Relaxed crystal structures

Mg3TeSe2 (P-3m1), relaxed in r2SCAN:
{"group": "P-3m1", "cell": {"a": 3.984, "c": 9.765}, "sites": [["Te", "1a", 0, 0, 0], ["Mg", "2d", "1/3", "2/3", 0.1818], ["Se", "2d", "1/3", "2/3", 0.6593], ["Mg", "1b", 0, 0, 0.5]]}

Mg5TeSe4 (I4/mmm), relaxed in r2SCAN:
{"group": "I4/mmm", "cell": {"a": 3.955, "c": 27.798}, "sites": [["Te", "2a", 0, 0, 0], ["Mg", "4e", 0, 0, 0.1061], ["Se", "4e", 0, 0, 0.202], ["Mg", "4e", 0, 0, 0.2996], ["Se", "4e", 0, 0, 0.3969], ["Mg", "2b", 0, 0, 0.5]]}

Mg5TeSe4 (R-3m), relaxed in r2SCAN:
{"group": "R-3m", "cell": {"a": 3.939, "c": 48.258}, "sites": [["Te", "3a", 0, 0, 0], ["Mg", "6c", 0, 0, 0.1018], ["Se", "6c", 0, 0, 0.1991], ["Mg", "6c", 0, 0, 0.2963], ["Se", "6c", 0, 0, 0.4027], ["Mg", "3b", 0, 0, 0.5]]}

Mg4TeSe3 (R-3m), relaxed in r2SCAN:
{"group": "R-3m", "cell": {"a": 3.956, "c": 77.551}, "sites": [["Mg", "3a", 0, 0, 0], ["Se", "6c", 0, 0, 0.066], ["Mg", "6c", 0, 0, 0.1264], ["Se", "6c", 0, 0, 0.1868], ["Mg", "6c", 0, 0, 0.2472], ["Te", "6c", 0, 0, 0.3104], ["Mg", "6c", 0, 0, 0.3792], ["Se", "6c", 0, 0, 0.4396], ["Mg", "3b", 0, 0, 0.5]]}

Mg15Te4Se11 (P-3m1), relaxed in r2SCAN:
{"group": "P-3m1", "cell": {"a": 3.962, "c": 48.526}, "sites": [["Mg", "1a", 0, 0, 0], ["Te", "2d", "1/3", "2/3", 0.0366], ["Mg", "2d", "1/3", "2/3", 0.9268], ["Te", "2c", 0, 0, 0.1098], ["Mg", "2d", "1/3", "2/3", 0.1465], ["Se", "2d", "1/3", "2/3", 0.8214], ["Mg", "2c", 0, 0, 0.2107], ["Se", "2d", "1/3", "2/3", 0.2429], ["Mg", "2d", "1/3", "2/3", 0.725], ["Se", "2c", 0, 0, 0.3072], ["Mg", "2d", "1/3", "2/3", 0.3393], ["Se", "2d", "1/3", "2/3", 0.6286], ["Mg", "2c", 0, 0, 0.4036], ["Se", "2d", "1/3", "2/3", 0.4357], ["Mg", "2d", "1/3", "2/3", 0.5321], ["Se", "1b", 0, 0, 0.5]]}

Ca5TeS4 (R-3m), relaxed in r2SCAN:
{"group": "R-3m", "cell": {"a": 4.116, "c": 50.686}, "sites": [["Te", "3a", 0, 0, 0], ["Ca", "6c", 0, 0, 0.1028], ["S", "6c", 0, 0, 0.1986], ["Ca", "6c", 0, 0, 0.2944], ["S", "6c", 0, 0, 0.4041], ["Ca", "3b", 0, 0, 0.5]]}

Mg5TeSe3S (R-3m), relaxed in r2SCAN:
{"group": "R-3m", "cell": {"a": 3.902, "c": 191.238}, "sites": [["Mg", "3a", 0, 0, 0], ["Te", "6c", 0, 0, 0.0281], ["Mg", "6c", 0, 0, 0.0539], ["Se", "6c", 0, 0, 0.0786], ["Mg", "6c", 0, 0, 0.1033], ["Se", "6c", 0, 0, 0.1279], ["Mg", "6c", 0, 0, 0.1514], ["S", "6c", 0, 0, 0.1743], ["Mg", "6c", 0, 0, 0.1972], ["Se", "6c", 0, 0, 0.2218], ["Mg", "6c", 0, 0, 0.2465], ["Se", "6c", 0, 0, 0.2712], ["Mg", "6c", 0, 0, 0.2958], ["Te", "6c", 0, 0, 0.324], ["Mg", "6c", 0, 0, 0.3521], ["Se", "6c", 0, 0, 0.379], ["Mg", "6c", 0, 0, 0.4037], ["Se", "6c", 0, 0, 0.4284], ["Mg", "6c", 0, 0, 0.4531], ["S", "6c", 0, 0, 0.4771], ["Mg", "3b", 0, 0, 0.5]]}

Mg5TeSe3S (P3m1), relaxed in r2SCAN:
{"group": "P3m1", "cell": {"a": 3.902, "c": 47.801}, "sites": [["Mg", "1a", 0, 0, 0], ["Te", "1b", "1/3", "2/3", 0.0376], ["Mg", "1c", "2/3", "1/3", 0.0751], ["Te", "1a", 0, 0, 0.1126], ["Mg", "1b", "1/3", "2/3", 0.15], ["Te", "1c", "2/3", "1/3", 0.1875], ["Mg", "1a", 0, 0, 0.2251], ["Se", "1b", "1/3", "2/3", 0.2579], ["Mg", "1c", "2/3", "1/3", 0.2908], ["Se", "1a", 0, 0, 0.3237], ["Mg", "1b", "1/3", "2/3", 0.3566], ["Se", "1c", "2/3", "1/3", 0.3895], ["Mg", "1a", 0, 0, 0.4224], ["Se", "1b", "1/3", "2/3", 0.4553], ["Mg", "1c", "2/3", "1/3", 0.4882], ["S", "1a", 0, 0, 0.5187], ["Mg", "1b", "1/3", "2/3", 0.5492], ["S", "1c", "2/3", "1/3", 0.5797], ["Mg", "1a", 0, 0, 0.6102], ["S", "1b", "1/3", "2/3", 0.6406], ["Mg", "1c", "2/3", "1/3", 0.6712], ["Se", "1a", 0, 0, 0.7041], ["Mg", "1b", "1/3", "2/3", 0.7369], ["Se", "1c", "2/3", "1/3", 0.7698], ["Mg", "1a", 0, 0, 0.8027], ["Se", "1b", "1/3", "2/3", 0.8356], ["Mg", "1c", "2/3", "1/3", 0.8685], ["Se", "1a", 0, 0, 0.9014], ["Mg", "1b", "1/3", "2/3", 0.9343], ["Se", "1c", "2/3", "1/3", 0.9672]]}

Mg5TeSe3S (P21), relaxed in r2SCAN:
{"group": "P2_1", "cell": {"a": 7.368, "b": 6.862, "c": 11.238, "beta": 109.14}, "sites": [["Mg", "2a", 0.7057, 0.018, 0.7971], ["Mg", "2a", 0.1311, 0.0012, 0.5894], ["Mg", "2a", 0.5319, -0.0005, 0.3963], ["Mg", "2a", 0.9502, 0.9668, 0.1968], ["Mg", "2a", 0.3469, 0.0012, 0.0198], ["S", "2a", 0.7195, 0.3766, 0.7933], ["Se", "2a", 0.137, 0.3759, 0.6051], ["Se", "2a", 0.5375, 0.3772, 0.4055], ["Te", "2a", 0.9395, 0.3745, 0.1956], ["Se", "2a", 0.3356, 0.3761, 0.0011]]}

Mg5TeSe3S (P1), relaxed in r2SCAN:
{"group": "P1", "cell": {"a": 7.323, "b": 7.338, "c": 5.997, "alpha": 114.12, "beta": 114.15, "gamma": 80.42}, "sites": [["Te", "1a", 0, 0, 0], ["S", "1a", 0.2029, 0.5987, 0.4008], ["Se", "1a", 0.3979, 0.208, 0.8024], ["Se", "1a", 0.5926, 0.7935, 0.192], ["Se", "1a", 0.7942, 0.4082, 0.6007], ["Mg", "1a", 0.1037, 0.327, 0.4722], ["Mg", "1a", 0.3112, 0.8891, 0.8229], ["Mg", "1a", 0.4882, 0.5035, 0.2544], ["Mg", "1a", 0.6814, 0.1054, 0.6246], ["Mg", "1a", 0.9032, 0.6831, 0.0698]]}

Mg5TeSe3S (R-3m), relaxed in r2SCAN:
{"group": "R-3m", "cell": {"a": 3.903, "c": 95.544}, "sites": [["Mg", "3a", 0, 0, 0], ["Te", "6c", 0, 0, 0.352], ["Mg", "6c", 0, 0, 0.0374], ["Se", "6c", 0, 0, 0.2795], ["Mg", "6c", 0, 0, 0.4037], ["Se", "6c", 0, 0, 0.0868], ["Mg", "6c", 0, 0, 0.2301], ["Se", "6c", 0, 0, 0.453], ["Mg", "6c", 0, 0, 0.1361], ["S", "6c", 0, 0, 0.1819], ["Mg", "3b", 0, 0, 0.5]]}

Cd2TeSe (R3m), relaxed in r2SCAN:
{"group": "R3m", "cell": {"a": 4.489, "c": 21.983}, "sites": [["Cd", "3a", 0, 0, 0], ["Te", "3a", 0, 0, 0.1291], ["Cd", "3a", 0, 0, 0.5103], ["Se", "3a", 0, 0, 0.6311]]}

Mg15Te4Se11 (P3m1), relaxed in r2SCAN:
{"group": "P3m1", "cell": {"a": 4.299, "c": 52.787}, "sites": [["Mg", "1a", 0, 0, 0], ["Te", "1a", 0, 0, 0.0529], ["Mg", "1b", "1/3", "2/3", 0.0741], ["Te", "1b", "1/3", "2/3", 0.1269], ["Mg", "1c", "2/3", "1/3", 0.1481], ["Te", "1c", "2/3", "1/3", 0.201], ["Mg", "1a", 0, 0, 0.2222], ["Te", "1a", 0, 0, 0.275], ["Mg", "1b", "1/3", "2/3", 0.2963], ["Se", "1b", "1/3", "2/3", 0.3451], ["Mg", "1c", "2/3", "1/3", 0.3602], ["Se", "1c", "2/3", "1/3", 0.409], ["Mg", "1a", 0, 0, 0.4242], ["Se", "1a", 0, 0, 0.473], ["Mg", "1b", "1/3", "2/3", 0.4882], ["Se", "1b", "1/3", "2/3", 0.537], ["Mg", "1c", "2/3", "1/3", 0.5522], ["Se", "1c", "2/3", "1/3", 0.601], ["Mg", "1a", 0, 0, 0.6162], ["Se", "1a", 0, 0, 0.6649], ["Mg", "1b", "1/3", "2/3", 0.6801], ["Se", "1b", "1/3", "2/3", 0.7289], ["Mg", "1c", "2/3", "1/3", 0.7441], ["Se", "1c", "2/3", "1/3", 0.7929], ["Mg", "1a", 0, 0, 0.8081], ["Se", "1a", 0, 0, 0.8569], ["Mg", "1b", "1/3", "2/3", 0.8721], ["Se", "1b", "1/3", "2/3", 0.9209], ["Mg", "1c", "2/3", "1/3", 0.9361], ["Se", "1c", "2/3", "1/3", 0.9849]]}

Mg15Te4Se11 (P21), relaxed in r2SCAN:
{"group": "P2_1", "cell": {"a": 15.541, "b": 6.975, "c": 15.577, "beta": 92.28}, "sites": [["Mg", "2a", 0.0457, 0.9771, 0.1556], ["Mg", "2a", 0.3095, 0.0082, 0.0811], ["Mg", "2a", 0.5749, 0.0075, 0.0214], ["Mg", "2a", 0.8389, 0.009, 0.9619], ["Mg", "2a", 0.1164, 0.0087, 0.8915], ["Mg", "2a", 0.3729, 0.0081, 0.8287], ["Mg", "2a", 0.6542, 0.9775, 0.7602], ["Mg", "2a", 0.9109, 0.0096, 0.6781], ["Mg", "2a", 0.1792, 0.9769, 0.6257], ["Mg", "2a", 0.4398, 0.009, 0.5459], ["Mg", "2a", 0.7046, 0.0099, 0.496], ["Mg", "2a", 0.9843, 0.0091, 0.424], ["Mg", "2a", 0.2374, 0.0087, 0.3613], ["Mg", "2a", 0.5224, 0.978, 0.2897], ["Mg", "2a", 0.7767, 0.0084, 0.2128], ["Te", "2a", 0.0467, 0.3783, 0.1572], ["Se", "2a", 0.312, 0.379, 0.0821], ["Se", "2a", 0.5775, 0.3804, 0.0218], ["Se", "2a", 0.843, 0.3794, 0.9571], ["Se", "2a", 0.1108, 0.379, 0.8897], ["Se", "2a", 0.3749, 0.3789, 0.8288], ["Te", "2a", 0.6464, 0.3765, 0.7556], ["Se", "2a", 0.912, 0.3795, 0.687], ["Te", "2a", 0.1799, 0.3783, 0.6228], ["Se", "2a", 0.4442, 0.3787, 0.5528], ["Se", "2a", 0.7131, 0.3795, 0.4897], ["Se", "2a", 0.976, 0.3795, 0.4242], ["Se", "2a", 0.2415, 0.3785, 0.357], ["Te", "2a", 0.5136, 0.3769, 0.2904], ["Se", "2a", 0.7775, 0.379, 0.2176]]}
